Relaxed surfaces of B7Ti3HfPt (P-3m1)

Miller indices refer to the conventional cell with roughly a = 3.0 Å, c = 29.5 Å. A slab's termination, or an adsorbate's site, needn't be the most stable one. Unless it was free, the lattice is the bulk crystal's, which may come from another functional.

A (0001) slab (14 B, 2 Hf, 2 Pt and 6 Ti atoms), relaxed in r2SCAN:
24
Lattice="3.035 0 0 -1.5175 2.6284 0 0 0 42.1151" pbc="T T F"
Pt 1.518 0.876 7.547
Hf 0 0 9.664
B 1.518 0.876 11.422
B 0 1.752 11.409
Ti 0 0 13.017
B 1.518 0.876 14.628
B 0 1.752 14.626
Ti 0 0 16.237
B 1.518 0.876 17.843
B 0 1.752 17.843
Ti 0 0 19.45
B 1.518 0.876 21.057
B 0 1.752 21.058
Ti 0 0 22.665
B 1.518 0.876 24.272
B 0 1.752 24.272
Ti 0 0 25.878
B 1.518 0.876 27.49
B 0 1.752 27.488
Ti 0 0 29.098
B 1.518 0.876 30.706
B 0 1.752 30.693
Hf 0 0 32.451
Pt 0 1.752 34.568

A (0001) slab with H added as an adsorbate (56 B, 1 H, 8 Hf, 8 Pt and 24 Ti atoms), relaxed in r2SCAN with the first 52 atoms held:
97
Lattice="6.07 0 0 -3.035 5.2568 0 0 0 42.1151" pbc="T T F"
Pt 1.518 0.876 6.297
Pt 4.553 0.876 6.297
Pt 0 3.505 6.297
Pt 3.035 3.505 6.297
Hf 0 0 8.414
Hf 3.035 0 8.414
Hf -1.518 2.628 8.414
Hf 1.518 2.628 8.414
B 1.518 0.876 10.172
B 4.553 0.876 10.172
B 0 1.752 10.159
B 3.035 1.752 10.159
B 0 3.505 10.172
B 3.035 3.505 10.172
B -1.518 4.381 10.159
B 1.518 4.381 10.159
Ti 0 0 11.767
Ti 3.035 0 11.767
Ti -1.518 2.628 11.767
Ti 1.518 2.628 11.767
B 1.518 0.876 13.378
B 4.553 0.876 13.378
B 0 1.752 13.376
B 3.035 1.752 13.376
B 0 3.505 13.378
B 3.035 3.505 13.378
B -1.518 4.381 13.376
B 1.518 4.381 13.376
Ti 0 0 14.987
Ti 3.035 0 14.987
Ti -1.518 2.628 14.987
Ti 1.518 2.628 14.987
B 1.518 0.876 16.593
B 4.553 0.876 16.593
B 0 1.752 16.593
B 3.035 1.752 16.593
B 0 3.505 16.593
B 3.035 3.505 16.593
B -1.518 4.381 16.593
B 1.518 4.381 16.593
Ti 0 0 18.2
Ti 3.035 0 18.2
Ti -1.518 2.628 18.2
Ti 1.518 2.628 18.2
B 1.518 0.876 19.807
B 4.553 0.876 19.807
B 0 1.752 19.808
B 3.035 1.752 19.808
B 0 3.505 19.807
B 3.035 3.505 19.807
B -1.518 4.381 19.808
B 1.518 4.381 19.808
Ti 0 0 21.416
Ti 3.035 0 21.416
Ti -1.517 2.628 21.416
Ti 1.517 2.628 21.416
B 1.518 0.876 23.022
B 4.552 0.876 23.022
B 0 1.752 23.021
B 3.035 1.752 23.021
B 0 3.505 23.021
B 3.035 3.504 23.022
B -1.517 4.381 23.021
B 1.517 4.381 23.021
Ti 0 0 24.627
Ti 3.035 0 24.627
Ti -1.517 2.628 24.627
Ti 1.517 2.628 24.627
B 1.517 0.876 26.236
B 4.553 0.876 26.236
B 0 1.752 26.234
B 3.035 1.752 26.233
B 0 3.505 26.236
B 3.035 3.505 26.236
B -1.518 4.381 26.234
B 1.518 4.381 26.234
Ti 0 0 27.843
Ti 3.035 0 27.842
Ti -1.517 2.628 27.842
Ti 1.517 2.628 27.842
B 0 1.75 29.441
B 3.035 1.752 29.441
B -1.52 4.382 29.441
B 1.52 4.382 29.441
B 1.516 0.875 29.452
B 4.554 0.875 29.452
B 0 3.505 29.454
B 3.035 3.507 29.452
Hf 0 0 31.216
Hf 3.035 0.003 31.189
Hf 1.52 2.627 31.189
Hf 4.55 2.627 31.189
Pt 3.035 1.752 33.29
Pt 0 1.859 33.352
Pt -1.425 4.327 33.352
Pt 1.425 4.327 33.352
H 0 0 33.647

A (0001) slab with H added as an adsorbate (56 B, 1 H, 8 Hf, 8 Pt and 24 Ti atoms), relaxed in r2SCAN with the first 52 atoms held:
97
Lattice="6.07 0 0 -3.035 5.2568 0 0 0 42.1151" pbc="T T F"
Pt 1.518 0.876 6.297
Pt 4.553 0.876 6.297
Pt 0 3.505 6.297
Pt 3.035 3.505 6.297
Hf 0 0 8.414
Hf 3.035 0 8.414
Hf -1.518 2.628 8.414
Hf 1.518 2.628 8.414
B 1.518 0.876 10.172
B 4.553 0.876 10.172
B 0 1.752 10.159
B 3.035 1.752 10.159
B 0 3.505 10.172
B 3.035 3.505 10.172
B -1.518 4.381 10.159
B 1.518 4.381 10.159
Ti 0 0 11.767
Ti 3.035 0 11.767
Ti -1.518 2.628 11.767
Ti 1.518 2.628 11.767
B 1.518 0.876 13.378
B 4.553 0.876 13.378
B 0 1.752 13.376
B 3.035 1.752 13.376
B 0 3.505 13.378
B 3.035 3.505 13.378
B -1.518 4.381 13.376
B 1.518 4.381 13.376
Ti 0 0 14.987
Ti 3.035 0 14.987
Ti -1.518 2.628 14.987
Ti 1.518 2.628 14.987
B 1.518 0.876 16.593
B 4.553 0.876 16.593
B 0 1.752 16.593
B 3.035 1.752 16.593
B 0 3.505 16.593
B 3.035 3.505 16.593
B -1.518 4.381 16.593
B 1.518 4.381 16.593
Ti 0 0 18.2
Ti 3.035 0 18.2
Ti -1.518 2.628 18.2
Ti 1.518 2.628 18.2
B 1.518 0.876 19.807
B 4.553 0.876 19.807
B 0 1.752 19.808
B 3.035 1.752 19.808
B 0 3.505 19.807
B 3.035 3.505 19.807
B -1.518 4.381 19.808
B 1.518 4.381 19.808
Ti 0 0 21.416
Ti 3.035 0 21.416
Ti -1.518 2.628 21.416
Ti 1.518 2.628 21.416
B 1.518 0.876 23.022
B 4.553 0.876 23.022
B 0 1.752 23.021
B 3.035 1.752 23.021
B 0 3.505 23.022
B 3.035 3.505 23.022
B -1.518 4.381 23.021
B 1.518 4.381 23.021
Ti 0 0 24.628
Ti 3.035 0 24.628
Ti -1.518 2.628 24.629
Ti 1.518 2.628 24.628
B 1.518 0.876 26.237
B 4.553 0.876 26.237
B 0 1.752 26.234
B 3.035 1.752 26.234
B 0 3.505 26.237
B 3.035 3.505 26.237
B -1.518 4.381 26.234
B 1.518 4.381 26.235
Ti 0.001 0.001 27.842
Ti 3.034 0.001 27.842
Ti -1.518 2.628 27.844
Ti 1.518 2.627 27.842
B 0.003 1.751 29.442
B 3.032 1.751 29.442
B -1.518 4.384 29.442
B 1.518 4.381 29.441
B 1.518 0.876 29.459
B 4.553 0.873 29.451
B 0.003 3.506 29.451
B 3.032 3.506 29.451
Hf -1.518 2.628 31.164
Hf 1.518 2.636 31.212
Hf 0.007 5.253 31.212
Hf 3.028 5.253 31.212
Pt 1.518 4.381 33.314
Pt -0.08 1.798 33.357
Pt 3.115 1.798 33.357
Pt -1.518 4.289 33.357
H 1.518 0.876 33.637

A (0001) slab with H added as an adsorbate (56 B, 1 H, 8 Hf, 8 Pt and 24 Ti atoms), relaxed in r2SCAN with the first 52 atoms held:
97
Lattice="6.07 0 0 -3.035 5.2568 0 0 0 42.1151" pbc="T T F"
Pt 1.518 0.876 6.297
Pt 4.553 0.876 6.297
Pt 0 3.505 6.297
Pt 3.035 3.505 6.297
Hf 0 0 8.414
Hf 3.035 0 8.414
Hf -1.518 2.628 8.414
Hf 1.518 2.628 8.414
B 1.518 0.876 10.172
B 4.553 0.876 10.172
B 0 1.752 10.159
B 3.035 1.752 10.159
B 0 3.505 10.172
B 3.035 3.505 10.172
B -1.518 4.381 10.159
B 1.518 4.381 10.159
Ti 0 0 11.767
Ti 3.035 0 11.767
Ti -1.518 2.628 11.767
Ti 1.518 2.628 11.767
B 1.518 0.876 13.378
B 4.553 0.876 13.378
B 0 1.752 13.376
B 3.035 1.752 13.376
B 0 3.505 13.378
B 3.035 3.505 13.378
B -1.518 4.381 13.376
B 1.518 4.381 13.376
Ti 0 0 14.987
Ti 3.035 0 14.987
Ti -1.518 2.628 14.987
Ti 1.518 2.628 14.987
B 1.518 0.876 16.593
B 4.553 0.876 16.593
B 0 1.752 16.593
B 3.035 1.752 16.593
B 0 3.505 16.593
B 3.035 3.505 16.593
B -1.518 4.381 16.593
B 1.518 4.381 16.593
Ti 0 0 18.2
Ti 3.035 0 18.2
Ti -1.518 2.628 18.2
Ti 1.518 2.628 18.2
B 1.518 0.876 19.807
B 4.553 0.876 19.807
B 0 1.752 19.808
B 3.035 1.752 19.808
B 0 3.505 19.807
B 3.035 3.505 19.807
B -1.518 4.381 19.808
B 1.518 4.381 19.808
Ti 0 0 21.416
Ti 3.035 0 21.415
Ti -1.517 2.628 21.416
Ti 1.517 2.628 21.416
B 1.518 0.876 23.023
B 4.552 0.876 23.023
B 0 1.752 23.02
B 3.035 1.752 23.02
B 0 3.505 23.023
B 3.035 3.505 23.023
B -1.517 4.381 23.02
B 1.517 4.381 23.02
Ti 0 0 24.627
Ti 3.035 0 24.626
Ti -1.518 2.628 24.627
Ti 1.518 2.628 24.627
B 1.518 0.876 26.239
B 4.552 0.876 26.239
B 0 1.752 26.233
B 3.035 1.752 26.231
B 0 3.505 26.239
B 3.035 3.505 26.238
B -1.517 4.381 26.231
B 1.517 4.381 26.231
Ti 3.035 0 27.845
Ti 1.518 2.629 27.843
Ti 4.552 2.629 27.843
Ti 3.035 5.256 27.843
B 0 1.752 29.429
B 3.035 1.753 29.443
B -1.518 4.38 29.443
B 1.518 4.38 29.443
B 1.516 0.877 29.461
B 4.554 0.877 29.461
B 0 3.503 29.461
B 3.035 3.505 29.467
Hf 0 0.01 31.199
Hf 3.035 0 31.204
Hf -1.509 2.624 31.199
Hf 1.509 2.624 31.199
Pt 3.035 1.763 33.319
Pt -1.526 4.375 33.319
Pt 1.526 4.375 33.319
Pt 0 1.752 33.369
H 0 1.752 35.005

A (0001) slab with OH added as an adsorbate (56 B, 1 H, 8 Hf, 1 O, 8 Pt and 24 Ti atoms), relaxed in r2SCAN with the first 52 atoms held:
98
Lattice="6.07 0 0 -3.035 5.2568 0 0 0 42.1151" pbc="T T F"
Pt 1.518 0.876 6.297
Pt 4.553 0.876 6.297
Pt 0 3.505 6.297
Pt 3.035 3.505 6.297
Hf 0 0 8.414
Hf 3.035 0 8.414
Hf -1.518 2.628 8.414
Hf 1.518 2.628 8.414
B 1.518 0.876 10.172
B 4.553 0.876 10.172
B 0 1.752 10.159
B 3.035 1.752 10.159
B 0 3.505 10.172
B 3.035 3.505 10.172
B -1.518 4.381 10.159
B 1.518 4.381 10.159
Ti 0 0 11.767
Ti 3.035 0 11.767
Ti -1.518 2.628 11.767
Ti 1.518 2.628 11.767
B 1.518 0.876 13.378
B 4.553 0.876 13.378
B 0 1.752 13.376
B 3.035 1.752 13.376
B 0 3.505 13.378
B 3.035 3.505 13.378
B -1.518 4.381 13.376
B 1.518 4.381 13.376
Ti 0 0 14.987
Ti 3.035 0 14.987
Ti -1.518 2.628 14.987
Ti 1.518 2.628 14.987
B 1.518 0.876 16.593
B 4.553 0.876 16.593
B 0 1.752 16.593
B 3.035 1.752 16.593
B 0 3.505 16.593
B 3.035 3.505 16.593
B -1.518 4.381 16.593
B 1.518 4.381 16.593
Ti 0 0 18.2
Ti 3.035 0 18.2
Ti -1.518 2.628 18.2
Ti 1.518 2.628 18.2
B 1.518 0.876 19.807
B 4.553 0.876 19.807
B 0 1.752 19.808
B 3.035 1.752 19.808
B 0 3.505 19.807
B 3.035 3.505 19.807
B -1.518 4.381 19.808
B 1.518 4.381 19.808
Ti 0 0 21.418
Ti 3.035 0 21.418
Ti -1.517 2.628 21.418
Ti 1.518 2.628 21.418
B 1.517 0.876 23.026
B 4.553 0.876 23.026
B 0 1.752 23.023
B 3.035 1.752 23.023
B 0 3.505 23.026
B 3.035 3.505 23.026
B -1.518 4.381 23.023
B 1.518 4.381 23.023
Ti 0 0 24.63
Ti 3.035 0 24.63
Ti -1.518 2.629 24.63
Ti 1.518 2.628 24.63
B 1.517 0.876 26.246
B 4.553 0.876 26.246
B 0 1.752 26.24
B 3.035 1.752 26.24
B 0 3.504 26.246
B 3.035 3.505 26.247
B -1.518 4.381 26.24
B 1.518 4.381 26.239
Ti 0 0.002 27.857
Ti 3.036 0 27.858
Ti -1.516 2.628 27.856
Ti 1.516 2.628 27.857
B 3.036 1.753 29.445
B -1.518 4.379 29.445
B 1.519 4.38 29.447
B 1.517 0.877 29.466
B 4.554 0.879 29.476
B -0.002 1.753 29.456
B -0.001 3.502 29.476
B 3.036 3.504 29.471
Hf 3.034 0 31.189
Hf 1.528 2.626 31.211
Hf 4.533 2.64 31.229
Hf -3.027 5.249 31.211
Pt 2.964 1.645 33.335
Pt -0.039 1.775 33.311
Pt 1.554 4.36 33.299
Pt -1.46 4.495 33.335
O 2.336 0.403 35.146
H 1.648 0.799 35.691

A (0001) slab with OH added as an adsorbate (56 B, 1 H, 8 Hf, 1 O, 8 Pt and 24 Ti atoms), relaxed in r2SCAN with the first 52 atoms held:
98
Lattice="6.07 0 0 -3.035 5.2568 0 0 0 42.1151" pbc="T T F"
Pt 1.518 0.876 6.297
Pt 4.553 0.876 6.297
Pt 0 3.505 6.297
Pt 3.035 3.505 6.297
Hf 0 0 8.414
Hf 3.035 0 8.414
Hf -1.518 2.628 8.414
Hf 1.518 2.628 8.414
B 1.518 0.876 10.172
B 4.553 0.876 10.172
B 0 1.752 10.159
B 3.035 1.752 10.159
B 0 3.505 10.172
B 3.035 3.505 10.172
B -1.518 4.381 10.159
B 1.518 4.381 10.159
Ti 0 0 11.767
Ti 3.035 0 11.767
Ti -1.518 2.628 11.767
Ti 1.518 2.628 11.767
B 1.518 0.876 13.378
B 4.553 0.876 13.378
B 0 1.752 13.376
B 3.035 1.752 13.376
B 0 3.505 13.378
B 3.035 3.505 13.378
B -1.518 4.381 13.376
B 1.518 4.381 13.376
Ti 0 0 14.987
Ti 3.035 0 14.987
Ti -1.518 2.628 14.987
Ti 1.518 2.628 14.987
B 1.518 0.876 16.593
B 4.553 0.876 16.593
B 0 1.752 16.593
B 3.035 1.752 16.593
B 0 3.505 16.593
B 3.035 3.505 16.593
B -1.518 4.381 16.593
B 1.518 4.381 16.593
Ti 0 0 18.2
Ti 3.035 0 18.2
Ti -1.518 2.628 18.2
Ti 1.518 2.628 18.2
B 1.518 0.876 19.807
B 4.553 0.876 19.807
B 0 1.752 19.808
B 3.035 1.752 19.808
B 0 3.505 19.807
B 3.035 3.505 19.807
B -1.518 4.381 19.808
B 1.518 4.381 19.808
Ti 0 0 21.418
Ti 3.035 0 21.418
Ti -1.518 2.628 21.418
Ti 1.518 2.628 21.418
B 1.518 0.876 23.025
B 4.553 0.876 23.025
B 0 1.752 23.022
B 3.035 1.752 23.022
B 0 3.505 23.025
B 3.035 3.505 23.025
B -1.518 4.381 23.022
B 1.518 4.381 23.022
Ti 0 0 24.629
Ti 3.035 0 24.629
Ti -1.518 2.628 24.629
Ti 1.518 2.629 24.629
B 1.518 0.876 26.244
B 4.553 0.876 26.245
B 0 1.752 26.238
B 3.035 1.752 26.238
B 0 3.505 26.245
B 3.035 3.505 26.245
B -1.518 4.381 26.238
B 1.518 4.381 26.237
Ti 0 0 27.856
Ti 3.035 0 27.856
Ti -1.518 2.628 27.856
Ti 1.518 2.628 27.856
B -0.003 1.754 29.448
B 3.038 1.754 29.448
B -1.518 4.377 29.448
B 1.518 4.381 29.442
B 1.518 0.876 29.461
B 4.553 0.88 29.474
B -0.003 3.503 29.474
B 3.038 3.503 29.474
Hf 0.001 0.001 31.193
Hf 3.034 0.001 31.193
Hf 1.518 2.627 31.193
Hf -1.518 2.628 31.253
Pt 0.072 1.71 33.316
Pt 2.963 1.71 33.316
Pt 1.518 4.381 33.293
Pt -1.518 4.464 33.316
O 1.518 0.876 35.033
H 1.518 0.876 35.997

A (0001) slab with OH added as an adsorbate (56 B, 1 H, 8 Hf, 1 O, 8 Pt and 24 Ti atoms), relaxed in r2SCAN with the first 52 atoms held:
98
Lattice="6.07 0 0 -3.035 5.2568 0 0 0 42.1151" pbc="T T F"
Pt 1.518 0.876 6.297
Pt 4.553 0.876 6.297
Pt 0 3.505 6.297
Pt 3.035 3.505 6.297
Hf 0 0 8.414
Hf 3.035 0 8.414
Hf -1.518 2.628 8.414
Hf 1.518 2.628 8.414
B 1.518 0.876 10.172
B 4.553 0.876 10.172
B 0 1.752 10.159
B 3.035 1.752 10.159
B 0 3.505 10.172
B 3.035 3.505 10.172
B -1.518 4.381 10.159
B 1.518 4.381 10.159
Ti 0 0 11.767
Ti 3.035 0 11.767
Ti -1.518 2.628 11.767
Ti 1.518 2.628 11.767
B 1.518 0.876 13.378
B 4.553 0.876 13.378
B 0 1.752 13.376
B 3.035 1.752 13.376
B 0 3.505 13.378
B 3.035 3.505 13.378
B -1.518 4.381 13.376
B 1.518 4.381 13.376
Ti 0 0 14.987
Ti 3.035 0 14.987
Ti -1.518 2.628 14.987
Ti 1.518 2.628 14.987
B 1.518 0.876 16.593
B 4.553 0.876 16.593
B 0 1.752 16.593
B 3.035 1.752 16.593
B 0 3.505 16.593
B 3.035 3.505 16.593
B -1.518 4.381 16.593
B 1.518 4.381 16.593
Ti 0 0 18.2
Ti 3.035 0 18.2
Ti -1.518 2.628 18.2
Ti 1.518 2.628 18.2
B 1.518 0.876 19.807
B 4.553 0.876 19.807
B 0 1.752 19.808
B 3.035 1.752 19.808
B 0 3.505 19.807
B 3.035 3.505 19.807
B -1.518 4.381 19.808
B 1.518 4.381 19.808
Ti 0 0 21.418
Ti 3.035 0 21.418
Ti -1.518 2.628 21.418
Ti 1.517 2.628 21.418
B 1.518 0.876 23.026
B 4.552 0.876 23.025
B 0 1.752 23.023
B 3.035 1.752 23.023
B 0 3.505 23.025
B 3.035 3.504 23.025
B -1.517 4.381 23.023
B 1.517 4.381 23.023
Ti 0 0 24.63
Ti 3.035 0 24.629
Ti -1.518 2.628 24.63
Ti 1.517 2.628 24.63
B 1.518 0.876 26.245
B 4.552 0.876 26.245
B 0 1.752 26.24
B 3.035 1.752 26.238
B 0 3.505 26.245
B 3.035 3.504 26.245
B -1.517 4.381 26.238
B 1.517 4.381 26.238
Ti 3.035 0 27.856
Ti 1.519 2.629 27.855
Ti 4.551 2.629 27.855
Ti 3.035 5.254 27.855
B -0.001 1.752 29.439
B 1.518 4.38 29.449
B 1.517 0.876 29.467
B 4.553 0.877 29.469
B 3.035 1.753 29.452
B -0.001 3.504 29.469
B 3.036 3.504 29.48
B -1.519 4.379 29.452
Hf -0.003 0.016 31.204
Hf -1.501 2.618 31.219
Hf 1.502 2.621 31.204
Hf 0 5.256 31.21
Pt 0.032 1.74 33.339
Pt 3.03 1.758 33.314
Pt -1.527 4.381 33.314
Pt 1.522 4.377 33.315
O 0.327 1.594 35.364
H -0.368 2.026 35.872
